Relaxed structures: Cmcm SrSn(001) on I4/mmm Bi2O2Se(101)

4 cells of SrSn(001) on 5 of Bi2O2Se(101), with [110] along [1-1-1]; the film is strained by +2.6% and −0.8% in the plane and −0.3% along its normal. The learned potential PET-MAD placed the film on the substrate, for up to three pairs of terminations. DFT then relaxed up to 6 Å on each side of the interface, with the rest of the substrate held and the rest of the film rigid, and the same atoms of each slab alone.

The interface (60 Bi, 60 O, 30 Se, 24 Sn and 24 Sr atoms), relaxed in r2SCAN+rVV10:
198
Lattice="1.9422 6.4131 0 -17.4802 6.4131 0 0 0 48" pbc="T T F"
Bi -0.015 1.358 6.835
Bi -13.611 7.771 6.835
Bi -9.727 7.771 6.835
Bi -5.842 7.771 6.835
Bi -1.958 7.771 6.835
O -5.828 2.594 7.012
O -1.944 2.594 7.012
O -15.54 9.007 7.012
O -11.655 9.007 7.012
O -7.771 9.007 7.012
Se -15.532 5.837 7.935
Se -11.648 5.837 7.935
Se -7.763 5.836 7.935
Se -3.879 5.836 7.935
Se 0.006 5.837 7.935
O -3.885 2.232 8.815
O -0.001 2.232 8.815
O -13.596 8.645 8.815
O -9.712 8.645 8.815
O -5.827 8.645 8.815
Bi -5.829 3.426 9.024
Bi -1.945 3.426 9.024
Bi -15.541 9.839 9.024
Bi -11.656 9.839 9.024
Bi -7.772 9.839 9.024
Bi -0.001 0.46 10.41
Bi -13.597 6.873 10.41
Bi -9.712 6.873 10.41
Bi -5.828 6.873 10.41
Bi -1.943 6.873 10.41
O -1.942 1.754 10.695
O -15.538 8.167 10.695
O -11.653 8.167 10.695
O -7.769 8.167 10.695
O -3.884 8.167 10.695
Se -11.653 4.706 11.616
Se -7.769 4.706 11.616
Se -3.885 4.706 11.616
Se 0 4.706 11.616
Se -13.596 11.119 11.616
O 0 1.205 12.541
O -13.596 7.618 12.541
O -9.711 7.618 12.541
O -5.827 7.618 12.541
O -1.942 7.618 12.541
Bi -5.827 2.407 12.923
Bi -1.942 2.407 12.923
Bi -15.538 8.82 12.923
Bi -11.653 8.82 12.923
Bi -7.769 8.82 12.923
Bi -13.596 5.828 14.01
Bi -9.711 5.828 14.01
Bi -5.827 5.828 14.01
Bi -1.942 5.828 14.01
Bi -15.538 12.241 14.01
O -15.538 7.03 14.392
O -11.653 7.03 14.392
O -7.769 7.03 14.392
O -3.885 7.03 14.392
O 0 7.03 14.392
Se -7.769 3.529 15.318
Se -3.885 3.529 15.318
Se 0 3.529 15.318
Se -13.596 9.942 15.318
Se -9.711 9.942 15.318
O 0 0.029 16.243
O -13.596 6.442 16.243
O -9.711 6.442 16.243
O -5.827 6.442 16.243
O -1.942 6.442 16.243
Bi -1.942 1.231 16.625
Bi -15.538 7.644 16.625
Bi -11.653 7.644 16.625
Bi -7.769 7.644 16.625
Bi -3.885 7.644 16.625
Bi -9.711 4.652 17.712
Bi -5.827 4.652 17.712
Bi -1.942 4.652 17.712
Bi -15.538 11.065 17.712
Bi -11.653 11.065 17.712
O -15.538 5.854 18.094
O -11.653 5.854 18.094
O -7.769 5.854 18.094
O -3.884 5.854 18.094
O 0 5.853 18.094
Se -3.885 2.353 19.02
Se 0 2.353 19.02
Se -13.596 8.766 19.02
Se -9.711 8.766 19.02
Se -5.827 8.766 19.02
O -13.596 5.265 19.945
O -9.711 5.265 19.945
O -5.827 5.265 19.945
O -1.942 5.265 19.945
O -15.538 11.678 19.945
Bi -15.538 6.467 20.327
Bi -11.653 6.467 20.327
Bi -7.769 6.467 20.327
Bi -3.885 6.467 20.327
Bi 0 6.467 20.327
Bi -5.827 3.475 21.414
Bi -1.942 3.475 21.414
Bi -15.538 9.888 21.414
Bi -11.653 9.888 21.414
Bi -7.769 9.888 21.414
O -11.653 4.677 21.796
O -7.769 4.677 21.796
O -3.884 4.677 21.796
O 0 4.677 21.796
O -13.596 11.09 21.796
Se -5.847 7.571 22.745
Se -1.937 7.583 22.735
Se 0.061 1.245 22.803
Se -13.628 7.607 22.788
Se -9.718 7.578 22.771
O -1.962 4.127 23.649
O -15.569 10.475 23.627
O -11.662 10.479 23.635
O -9.682 4.072 23.668
O -5.814 4.133 23.7
Bi -3.846 5.411 23.901
Bi -11.668 5.327 23.992
Bi -7.734 5.281 24.034
Bi -13.614 11.68 24.019
Bi -0.015 5.274 24.064
Bi -15.715 8.674 24.984
Bi -11.697 8.748 25.098
Bi -7.717 8.767 25.108
Bi -1.952 2.446 25.337
Bi -5.746 2.493 25.384
O -0.031 3.502 25.491
O -9.712 9.904 25.468
O -7.795 3.495 25.643
O -3.772 3.753 25.617
O -13.678 9.939 25.564
Se -13.583 6.16 26.26
Se -15.414 12.744 26.253
Se -5.895 6.558 26.431
Se -9.982 6.356 26.504
Se -1.886 6.582 26.574
O -11.672 9.405 27.289
O -7.972 9.205 27.432
O -5.683 3.208 27.476
Bi -3.935 5.045 27.527
Bi -9.731 10.588 27.539
Bi -13.521 10.711 27.608
O -1.949 2.598 27.686
Bi -7.825 3.672 28.062
O -14.375 8.796 28.204
Bi -0.16 3.674 28.435
Sr -12.315 7.531 28.585
Sr -1.288 0.481 28.693
Sr -8.086 7.096 28.653
Sr -4.39 2.118 29.183
Sn -15.57 8.238 29.771
Sn -2.072 4.977 30.257
Sn -5.676 8.252 30.297
Sn -11.469 9.617 31.071
Sn -10.314 6.946 31.679
Sn -14.292 10.125 31.798
Sr -8.167 9.886 31.939
Sn -6.411 3.783 31.993
Sn -0.567 6.822 31.966
Sr -13.812 6.389 32.114
Sr -0.252 3.142 32.163
Sr -4.172 6.312 32.246
Sr -3.946 2.679 34.206
Sr -7.889 6.025 34.172
Sn -1.633 5.479 34.319
Sn -11.363 5.595 34.258
Sn -15.235 8.676 34.262
Sn -5.591 8.756 34.27
Sr -11.645 9.15 34.345
Sr -15.578 12.288 34.266
Sr -0.178 3.342 36.547
Sn -6.298 3.812 36.548
Sr -13.774 6.549 36.547
Sr -4.063 6.549 36.547
Sn -10.182 7.018 36.548
Sn -0.471 7.019 36.548
Sr -7.947 9.755 36.547
Sn -14.067 10.225 36.548
Sn -11.327 5.585 38.842
Sn -1.616 5.585 38.842
Sn -15.211 8.792 38.842
Sn -5.5 8.792 38.842
Sr -3.866 2.792 38.869
Sr -7.751 5.999 38.869
Sr -11.635 9.206 38.869
Sr -15.52 12.412 38.869
Sr -0.15 3.401 41.153
Sn -6.342 3.723 41.171
Sr -13.745 6.608 41.153
Sr -4.034 6.608 41.153
Sn -10.227 6.929 41.171
Sn -0.515 6.929 41.171
Sr -7.919 9.815 41.153
Sn -14.111 10.136 41.171

The strained slab of Cmcm SrSn(001) alone (24 Sn and 24 Sr atoms), relaxed in r2SCAN+rVV10:
48
Lattice="1.9422 6.4131 0 -17.4802 6.4131 0 0 0 25.6" pbc="T T F"
Sr -3.94 2.722 6.987
Sn -11.321 5.627 7.013
Sn -1.61 5.627 7.014
Sr -7.824 5.929 6.987
Sn -15.206 8.834 7.013
Sn -5.495 8.834 7.013
Sr -11.708 9.135 6.986
Sr -15.593 12.342 6.987
Sr -0.224 3.338 9.3
Sr -13.819 6.545 9.299
Sr -4.108 6.545 9.299
Sr -7.993 9.752 9.299
Sn -6.354 3.748 9.351
Sn -10.239 6.955 9.351
Sn -0.527 6.955 9.351
Sn -14.123 10.162 9.351
Sr -3.919 2.754 11.628
Sr -7.803 5.96 11.628
Sr -11.688 9.167 11.629
Sr -15.572 12.373 11.628
Sn -11.37 5.557 11.651
Sn -1.659 5.557 11.651
Sn -15.255 8.763 11.65
Sn -5.543 8.763 11.651
Sr -0.197 3.345 13.927
Sn -6.316 3.815 13.927
Sr -13.792 6.552 13.927
Sr -4.081 6.552 13.927
Sn -10.201 7.022 13.927
Sn -0.49 7.022 13.927
Sr -7.966 9.759 13.927
Sn -14.085 10.228 13.927
Sr -3.884 2.796 16.249
Sn -11.345 5.589 16.222
Sn -1.634 5.589 16.222
Sr -7.769 6.002 16.249
Sn -15.23 8.795 16.222
Sn -5.518 8.795 16.222
Sr -11.653 9.209 16.249
Sr -15.538 12.415 16.249
Sr -0.168 3.405 18.532
Sr -13.764 6.611 18.532
Sr -4.053 6.611 18.532
Sr -7.937 9.818 18.532
Sn -6.36 3.726 18.551
Sn -10.245 6.933 18.551
Sn -0.534 6.933 18.551
Sn -14.129 10.139 18.551
